Relaxed point defects in MgIn3Ru4O16 (P2)

Each is one defect in a periodic cell, named by the atoms that it adds and removes. Nearby atoms may have rearranged, and its site needn't be the most stable one. Unless it was free, the lattice is the bulk crystal's, which may come from another functional.

One O vacancy (In12Mg4O63Ru16, net moment 0.3 μB), relaxed in r2SCAN:
95
Lattice="0.4742 0 -10.2841 -8.6311 0 -15.4057 0 11.4104 0" pbc="T T T"
In -8.243 7.655 -23.115
O -7.029 5.053 -21.498
O -7.055 10.803 -21.515
O -7.224 2.166 -21.267
O -7.194 7.838 -21.276
Ru -6.084 0.896 -20.567
Mg -8.389 3.823 -20.539
Ru -6.071 6.562 -20.545
O -4.915 2.155 -19.787
O -4.895 7.831 -19.798
O -5.086 10.836 -19.581
O -5.102 5.121 -19.522
O -7.146 0.592 -18.958
O -7.137 6.293 -18.922
O -7.357 3.596 -18.768
O -7.33 9.282 -18.837
In -3.868 1.869 -17.958
In -8.493 7.644 -17.984
Ru -6.195 10.492 -18.046
Ru -6.24 4.804 -17.934
O -5.054 9.246 -17.24
O -5.079 3.53 -17.119
O -5.262 0.549 -16.974
O -5.197 6.256 -16.961
O -7.316 5.074 -16.355
O -7.378 10.682 -16.402
O -7.476 2.105 -16.147
O -2.925 2.136 -16.081
O -7.462 7.841 -16.131
Ru -6.532 0.659 -15.509
In -3.845 4.019 -15.452
Ru -6.331 6.563 -15.403
In -3.964 9.554 -15.414
O -5.153 7.839 -14.657
O -5.359 10.871 -14.45
O -5.349 5.082 -14.426
O -2.723 6.26 -13.896
O -7.407 0.612 -13.802
O -2.776 0.571 -13.84
O -7.368 6.29 -13.769
O -7.548 3.561 -13.654
O -2.904 3.536 -13.628
O -7.58 9.329 -13.645
O -2.88 9.264 -13.605
Ru -1.683 4.826 -12.885
In -4.07 7.541 -12.852
Ru -1.699 10.527 -12.857
Ru -6.453 4.794 -12.817
Ru -6.457 10.535 -12.814
In -3.942 1.864 -12.707
O -5.246 3.506 -12.108
O -0.572 3.608 -12.066
O -5.28 9.274 -12.084
O -0.564 9.312 -12.058
O -5.44 0.618 -11.886
O -0.78 0.618 -11.892
O -0.775 6.309 -11.936
O -5.416 6.248 -11.829
O -2.808 5.135 -11.299
O -2.82 10.861 -11.261
O -2.987 7.848 -11.048
O -2.951 2.196 -10.934
Mg 0.473 3.782 -10.286
In -4.195 3.888 -10.253
Ru -1.823 6.567 -10.298
Mg 0.397 9.431 -10.256
In -4.169 9.536 -10.28
Ru -1.807 0.863 -10.236
O -0.67 2.14 -9.529
O -0.695 7.833 -9.54
O -0.842 5.065 -9.358
O -0.858 10.774 -9.309
O -2.948 0.588 -8.674
O -2.937 6.275 -8.736
O -3.109 9.262 -8.454
O -3.11 3.576 -8.434
Ru -1.89 4.834 -7.757
In 0.339 1.953 -7.683
In -4.304 7.526 -7.698
Ru -1.941 10.526 -7.708
O -0.785 3.635 -6.902
O -0.788 9.332 -6.907
O -0.976 6.332 -6.779
O -1.052 0.633 -6.738
O -3.015 5.212 -6.195
O -3.074 10.844 -6.131
O -3.218 7.874 -5.902
Ru -2.035 6.612 -5.157
Ru -2.112 0.88 -5.123
Mg 0.229 9.537 -5.148
O -0.983 2.175 -4.422
O -0.919 7.877 -4.41
O -1.098 5.088 -4.203
O -1.114 10.817 -4.18
In 0.093 1.934 -2.611
